Relaxed structures: P-3m1 La2O2Se(01-11) on I-42d CuGaS2(101)

3 cells of La2O2Se(01-11) on 3 of CuGaS2(101), with [1-101] along [1-3-1]; the film is strained by −0.2% and −4.0% in the plane and +1.8% along its normal. The learned potential PET-MAD placed the film on the substrate, for up to three pairs of terminations. DFT then relaxed up to 6 Å on each side of the interface, with the rest of the substrate held and the rest of the film rigid, and the same atoms of each slab alone.

The interface (30 Cu, 30 Ga, 36 La, 36 O, 60 S and 18 Se atoms), relaxed in r2SCAN+rVV10:
210
Lattice="7.9583 5.8653 0 -7.9583 5.8653 0 0 0 56" pbc="T T F"
S -6.631 5.031 7.082
S -1.326 5.031 7.082
S 3.98 5.031 7.082
S 1.266 2.735 8.069
S -1.387 8.601 8.069
S 3.919 8.601 8.069
Ga -5.686 6.636 8.207
Ga -0.381 6.636 8.207
Ga 4.925 6.636 8.207
Ga -2.661 4.394 8.761
Ga 2.645 4.394 8.761
Ga -0.008 10.259 8.761
S -3.904 6.236 9.49
S 1.401 6.236 9.49
S 6.707 6.236 9.49
Cu 0.099 2.175 9.95
Cu -2.554 8.04 9.95
Cu 2.752 8.04 9.95
S -1.339 3.873 10.592
S 3.967 3.873 10.592
S 1.314 9.738 10.592
Cu -5.339 5.646 11.173
Cu -0.033 5.646 11.173
Cu 5.272 5.646 11.173
S 1.327 1.569 11.784
S -1.326 7.435 11.784
S 3.98 7.435 11.784
Ga -2.653 3.332 12.374
Ga 2.653 3.332 12.374
Ga 0 9.197 12.374
S -3.982 5.098 12.965
S 1.324 5.098 12.965
S 6.629 5.098 12.965
Ga 0 0.999 13.557
Ga -2.653 6.865 13.557
Ga 2.653 6.865 13.557
S -1.326 2.767 14.15
S -3.979 8.632 14.15
S 1.326 8.632 14.15
Cu -5.306 4.532 14.74
Cu 0 4.532 14.74
Cu 5.306 4.532 14.74
S -6.629 6.298 15.331
S -1.324 6.298 15.331
S 3.982 6.298 15.331
Cu -2.653 2.199 15.923
Cu 2.653 2.199 15.923
Cu 0 8.065 15.923
S -3.979 3.964 16.512
S 1.326 3.964 16.512
S -1.326 9.83 16.512
Ga -2.653 5.732 17.106
Ga 2.653 5.732 17.106
Ga 0 11.597 17.106
S -1.329 1.633 17.697
S -3.982 7.498 17.697
S 1.324 7.498 17.697
Ga 0 3.399 18.289
Ga -2.653 9.264 18.289
Ga 2.653 9.264 18.289
S -6.632 5.166 18.882
S -1.326 5.166 18.882
S 3.979 5.166 18.882
Cu -5.306 6.931 19.472
Cu 0 6.932 19.472
Cu 5.306 6.931 19.472
S 1.329 2.832 20.063
S -1.324 8.698 20.063
S 3.982 8.698 20.063
Cu -2.653 4.599 20.655
Cu 2.653 4.599 20.655
Cu 0 10.464 20.655
S -3.979 6.364 21.244
S 1.326 6.364 21.244
S 6.632 6.364 21.244
Ga 0 2.266 21.837
Ga -2.653 8.131 21.837
Ga 2.653 8.131 21.837
S -1.329 4.032 22.429
S 3.977 4.032 22.429
S 1.324 9.898 22.429
Ga -5.306 5.798 23.02
Ga 0 5.798 23.02
Ga 5.306 5.799 23.02
S 1.326 1.701 23.614
S -1.326 7.566 23.614
S 3.979 7.566 23.614
Cu -2.653 3.466 24.203
Cu 2.653 3.466 24.203
Cu 0 9.331 24.203
S 1.333 5.229 24.806
S 6.599 5.199 24.827
S -3.948 5.264 24.751
Cu 0.007 1.077 25.372
Cu -2.643 7.025 25.424
Cu 2.676 6.973 25.397
S -1.26 2.902 25.884
S 1.365 8.775 25.924
S -4.038 8.745 26.021
Ga -5.315 4.699 26.477
Ga 0.04 4.637 26.608
Ga 5.264 4.631 26.623
S -1.224 6.476 27.132
S -6.652 6.421 27.174
S 3.934 6.396 27.206
Ga -2.597 2.3 27.613
Ga 2.588 2.358 27.823
Ga 0.153 8.217 27.765
S -3.835 4.2 28.114
S -1.363 9.834 28.413
S 1.334 4.186 28.482
Cu -2.915 6.218 28.505
Cu 7.612 5.949 28.557
Cu 2.945 6.077 29.216
S -1.543 1.713 29.449
S 1.305 7.68 29.588
Cu 2.876 9.146 29.619
S -4.28 7.569 29.697
Cu -2.109 8.225 29.839
Cu -0.243 3.494 29.891
O 3.423 5.776 31.133
O -4.498 3.817 31.403
La 4.553 7.695 31.991
Se -1.176 7.77 31.996
Se -1.008 3.884 32.107
La 4.468 3.904 32.151
La -3.483 5.788 32.15
Se 6.954 5.771 32.225
La 1.257 5.862 32.189
La 1.254 9.627 32.343
La 1.363 1.876 32.588
O -4.346 7.769 32.864
O 2.363 7.69 33.142
O 2.258 4.09 33.173
O -5.705 5.594 33.218
O 4.987 7.758 34.384
O 4.988 3.945 34.484
O -2.955 5.699 34.47
La -1.949 7.759 35.195
La -1.866 3.819 35.266
La 6.105 5.824 35.253
Se 0.518 1.899 35.426
Se 0.433 5.828 35.351
Se 0.458 9.671 35.385
La 2.838 3.882 35.527
La -5.112 5.769 35.546
La 2.828 7.738 35.518
O -4.011 3.812 36.373
O 3.939 5.826 36.374
O -4.014 7.754 36.352
O -1.405 3.85 37.645
O 6.553 5.805 37.645
O -1.405 7.76 37.645
La -0.304 1.898 38.462
La -0.304 5.808 38.462
La -0.304 9.718 38.462
Se 2.057 3.845 38.604
Se -5.902 5.8 38.604
Se 2.057 7.755 38.604
La -3.539 3.831 38.751
La 4.419 5.786 38.751
La -3.539 7.741 38.751
O -2.439 1.88 39.57
O -2.439 5.79 39.57
O -2.439 9.7 39.57
O 0.152 1.895 40.867
O 0.152 5.805 40.867
O 0.152 9.715 40.867
La 1.254 3.853 41.683
La -6.705 5.808 41.683
La 1.254 7.763 41.683
Se -4.344 3.845 41.825
Se 3.614 5.8 41.825
Se -4.344 7.755 41.825
La -1.982 1.876 41.972
La -1.982 5.786 41.972
La -1.982 9.696 41.972
O -0.882 3.835 42.791
O 7.076 5.79 42.791
O -0.882 7.745 42.791
O 1.71 3.85 44.088
O -6.248 5.805 44.088
O 1.71 7.76 44.088
La -5.14 3.847 44.849
La 2.818 5.802 44.849
La -5.14 7.757 44.849
Se 5.195 3.846 45.012
Se -2.764 5.801 45.012
Se 5.195 7.756 45.012
La -0.416 3.846 45.211
La 7.542 5.801 45.211
La -0.416 7.756 45.211
O 0.688 1.891 46.011
O 0.688 5.801 46.011
O 0.688 9.711 46.011
O -4.621 3.843 47.16
O 3.337 5.798 47.16
O -4.621 7.753 47.16
La 4.389 3.843 47.972
La -3.569 5.798 47.972
La 4.389 7.753 47.972
La 1.208 1.888 48.369
Se -1.238 3.844 48.398
La 1.208 5.798 48.369
Se 6.72 5.799 48.398
Se -1.238 7.754 48.398
La 1.208 9.708 48.369
O 2.312 3.842 48.969
O -5.647 5.798 48.969
O 2.312 7.753 48.969

The strained slab of P-3m1 La2O2Se(01-11) alone (36 La, 36 O and 18 Se atoms), relaxed in r2SCAN+rVV10:
90
Lattice="7.9583 5.8653 0 -7.9583 5.8653 0 0 0 30.72" pbc="T T F"
O -4.683 3.858 6.573
O 3.275 5.814 6.573
O -4.683 7.769 6.573
Se -1.138 3.858 7.16
La 4.379 3.858 7.178
La -3.579 5.814 7.178
Se 6.82 5.813 7.16
Se -1.138 7.769 7.16
La 4.379 7.769 7.178
La 1.196 1.903 7.569
La 1.196 5.814 7.569
La 1.196 9.724 7.569
O 2.255 3.858 8.384
O -5.703 5.813 8.384
O 2.255 7.769 8.384
O 4.915 3.858 9.546
O -3.044 5.813 9.546
O 4.915 7.768 9.546
La -1.938 3.859 10.345
La 6.021 5.814 10.345
La -1.938 7.769 10.344
Se 0.417 1.903 10.548
Se 0.417 5.814 10.548
Se 0.417 9.724 10.548
La 2.783 3.857 10.708
La -5.175 5.812 10.708
La 2.783 7.767 10.708
O -4.056 3.856 11.497
O 3.902 5.811 11.497
O -4.056 7.766 11.497
O -1.464 3.864 12.784
O 6.494 5.819 12.784
O -1.464 7.774 12.784
La -0.363 1.913 13.6
La -0.363 5.823 13.6
La -0.363 9.733 13.6
Se 1.998 3.859 13.742
Se -5.96 5.814 13.742
Se 1.998 7.769 13.742
La -3.598 3.845 13.889
La 4.36 5.801 13.889
La -3.598 7.756 13.889
O -2.498 1.894 14.708
O -2.498 5.804 14.708
O -2.498 9.714 14.708
O 0.093 1.909 16.005
O 0.093 5.819 16.005
O 0.093 9.729 16.005
La 1.195 3.868 16.821
La -6.763 5.823 16.821
La 1.195 7.778 16.821
Se -4.403 3.859 16.964
Se 3.555 5.814 16.964
Se -4.403 7.769 16.964
La -2.041 1.89 17.11
La -2.041 5.801 17.11
La -2.041 9.711 17.11
O -0.941 3.849 17.929
O 7.017 5.804 17.929
O -0.941 7.759 17.929
O 1.651 3.864 19.227
O -6.307 5.819 19.227
O 1.651 7.774 19.227
La -5.199 3.861 19.987
La 2.759 5.816 19.987
La -5.199 7.771 19.987
Se 5.136 3.86 20.15
Se -2.822 5.816 20.15
Se 5.136 7.771 20.15
La -0.475 3.86 20.349
La 7.483 5.815 20.349
La -0.475 7.77 20.349
O 0.629 1.905 21.149
O 0.629 5.816 21.149
O 0.629 9.726 21.149
O -4.68 3.858 22.299
O 3.279 5.813 22.299
O -4.68 7.768 22.299
La 4.33 3.857 23.11
La -3.628 5.812 23.11
La 4.33 7.767 23.11
La 1.149 1.903 23.507
Se -1.297 3.858 23.536
La 1.149 5.813 23.507
Se 6.661 5.814 23.536
Se -1.297 7.769 23.536
La 1.149 9.723 23.507
O 2.253 3.857 24.107
O -5.706 5.812 24.107
O 2.253 7.767 24.107

The interface (30 Cu, 30 Ga, 36 La, 36 O, 60 S and 18 Se atoms), relaxed in r2SCAN+rVV10:
210
Lattice="7.9583 5.8653 0 -7.9583 5.8653 0 0 0 56" pbc="T T F"
S -1.647 1.563 6.949
S -4.299 7.428 6.949
S 1.006 7.428 6.949
Cu -0.073 0.267 7.503
Cu -2.726 6.132 7.503
Cu 2.58 6.132 7.503
Cu -0.305 2.854 8.155
Cu -2.958 8.719 8.155
Cu 2.348 8.719 8.155
S -6.537 4.95 8.455
S -1.231 4.95 8.455
S 4.074 4.95 8.455
Ga -5.22 6.821 8.906
Ga 0.085 6.821 8.906
Ga 5.391 6.821 8.906
S 1.361 2.685 9.612
S -1.292 8.55 9.612
S 4.013 8.55 9.612
Ga -2.66 4.486 10.201
Ga 2.645 4.486 10.201
Ga -0.008 10.351 10.201
S -3.987 6.245 10.785
S 1.318 6.245 10.785
S 6.624 6.245 10.785
Cu 0.001 2.138 11.363
Cu -2.652 8.004 11.363
Cu 2.654 8.004 11.363
S -1.324 3.899 11.962
S 3.982 3.899 11.962
S 1.329 9.764 11.962
Cu -5.306 5.665 12.553
Cu 0 5.665 12.553
Cu 5.306 5.665 12.553
S 1.326 1.565 13.143
S -1.326 7.43 13.143
S 3.979 7.43 13.143
Ga -2.653 3.332 13.736
Ga 2.653 3.332 13.736
Ga 0 9.197 13.736
S -3.982 5.098 14.328
S 1.324 5.098 14.328
S 6.629 5.098 14.328
Ga 0 0.999 14.919
Ga -2.653 6.865 14.919
Ga 2.653 6.865 14.919
S -1.326 2.767 15.513
S -3.979 8.632 15.513
S 1.326 8.632 15.513
Cu -5.306 4.532 16.102
Cu 0 4.532 16.102
Cu 5.306 4.532 16.102
S -6.629 6.298 16.694
S -1.324 6.298 16.694
S 3.982 6.298 16.694
Cu -2.653 2.199 17.285
Cu 2.653 2.199 17.285
Cu 0 8.065 17.285
S -3.979 3.964 17.875
S 1.326 3.964 17.875
S -1.326 9.83 17.875
Ga -2.653 5.732 18.468
Ga 2.653 5.732 18.468
Ga 0 11.597 18.468
S -1.329 1.633 19.06
S -3.982 7.498 19.06
S 1.324 7.498 19.06
Ga 0 3.399 19.651
Ga -2.653 9.264 19.651
Ga 2.653 9.264 19.651
S -6.632 5.166 20.245
S -1.326 5.166 20.245
S 3.979 5.166 20.245
Cu -5.306 6.931 20.834
Cu 0 6.932 20.834
Cu 5.306 6.931 20.834
S 1.329 2.832 21.426
S -1.324 8.698 21.426
S 3.982 8.698 21.426
Cu -2.653 4.599 22.017
Cu 2.653 4.599 22.017
Cu 0 10.464 22.017
S -3.979 6.364 22.606
S 1.326 6.364 22.606
S 6.632 6.364 22.606
Ga 0 2.266 23.2
Ga -2.653 8.131 23.2
Ga 2.653 8.131 23.2
S -1.329 4.032 23.792
S 3.977 4.032 23.792
S 1.324 9.898 23.792
Ga -5.3 5.797 24.395
Ga 0.009 5.791 24.365
Ga 5.32 5.793 24.378
S 1.299 1.68 24.997
S -1.32 7.558 24.966
S 4.01 7.554 24.967
Cu 2.651 3.438 25.577
Cu -2.638 3.459 25.607
Cu 0.002 9.331 25.6
S 1.34 5.235 26.117
S -3.981 5.235 26.172
S 6.613 5.236 26.164
Cu -0.013 1.143 26.829
Cu 2.842 6.836 26.807
Cu -2.609 6.956 26.771
S 1.557 8.703 27.149
S -3.924 8.745 27.301
S -1.374 2.891 27.431
Ga -0.025 4.704 27.876
Ga -5.319 4.713 27.975
Ga 5.267 4.742 27.991
Ga -0.277 8.294 28.276
Ga 2.196 2.465 28.504
S -1.349 6.395 28.59
S -6.737 6.36 28.655
S 3.978 6.428 28.735
Ga -2.718 2.42 29.282
S -1.143 9.895 29.459
S 1.331 4.16 29.575
S -4.107 4.158 29.757
O -2.195 2.246 31.042
O -2.322 6.225 31.777
O 5.492 4.341 31.905
La -1.217 4.301 32.161
La 6.702 6.213 32.239
Se 1.087 6.29 32.279
La -1.336 8.22 32.274
Se 1.167 2.262 32.384
La 3.388 8.218 32.449
Se 1.079 10.151 32.36
La -4.462 6.181 32.586
La 3.408 4.314 32.67
O -3.373 4.12 33.3
O 4.526 6.443 33.345
O -3.5 8.163 33.436
O -0.776 4.27 34.544
O 7.155 6.254 34.599
O -0.811 8.189 34.634
La 0.338 2.323 35.402
La 0.308 6.242 35.399
La 0.308 10.147 35.414
Se 2.657 8.2 35.545
Se 2.685 4.305 35.598
Se -5.265 6.205 35.575
La -2.908 4.253 35.7
La 5.034 6.271 35.723
La -2.932 8.183 35.757
O -1.796 2.336 36.537
O -1.807 6.202 36.531
O -1.821 10.165 36.54
O 0.803 2.332 37.826
O 0.803 6.242 37.826
O 0.803 10.152 37.826
La 1.905 4.29 38.642
La -6.053 6.245 38.642
La 1.905 8.2 38.642
Se -3.693 4.281 38.785
Se 4.265 6.237 38.785
Se -3.693 8.192 38.785
La -1.331 2.313 38.931
La -1.331 6.223 38.931
La -1.331 10.133 38.931
O -0.231 0.361 39.75
O -0.231 4.272 39.75
O -0.231 8.182 39.75
O 2.361 4.287 41.047
O -5.597 6.242 41.047
O 2.361 8.197 41.047
La -4.496 4.29 41.864
La 3.462 6.245 41.864
La -4.496 8.2 41.864
Se -2.135 2.326 42.006
Se -2.135 6.237 42.006
Se -2.135 10.147 42.006
La 0.227 0.358 42.153
La 0.227 4.268 42.153
La 0.227 8.178 42.153
O 1.327 2.317 42.972
O 1.327 6.227 42.972
O 1.327 10.137 42.972
O -4.04 4.287 44.269
O 3.918 6.242 44.269
O -4.04 8.197 44.269
La -2.932 2.329 45.03
La 5.027 4.284 45.03
La -2.932 6.239 45.03
Se -0.555 4.283 45.192
Se 7.403 6.238 45.192
Se -0.555 8.193 45.192
La 1.792 2.328 45.391
La 1.792 6.238 45.391
La 1.792 10.148 45.391
O 2.896 4.283 46.191
O -5.062 6.238 46.191
O 2.896 8.193 46.191
O -2.412 2.325 47.341
O 5.546 4.28 47.341
O -2.412 6.235 47.341
La -1.361 4.279 48.152
La 6.597 6.235 48.152
La -1.361 8.19 48.152
La 3.417 4.28 48.549
La -4.542 6.235 48.549
La 3.417 8.19 48.549
Se 0.971 2.326 48.578
Se 0.971 6.236 48.578
Se 0.971 10.146 48.578
O -3.438 4.279 49.149
O 4.52 6.235 49.149
O -3.438 8.19 49.149
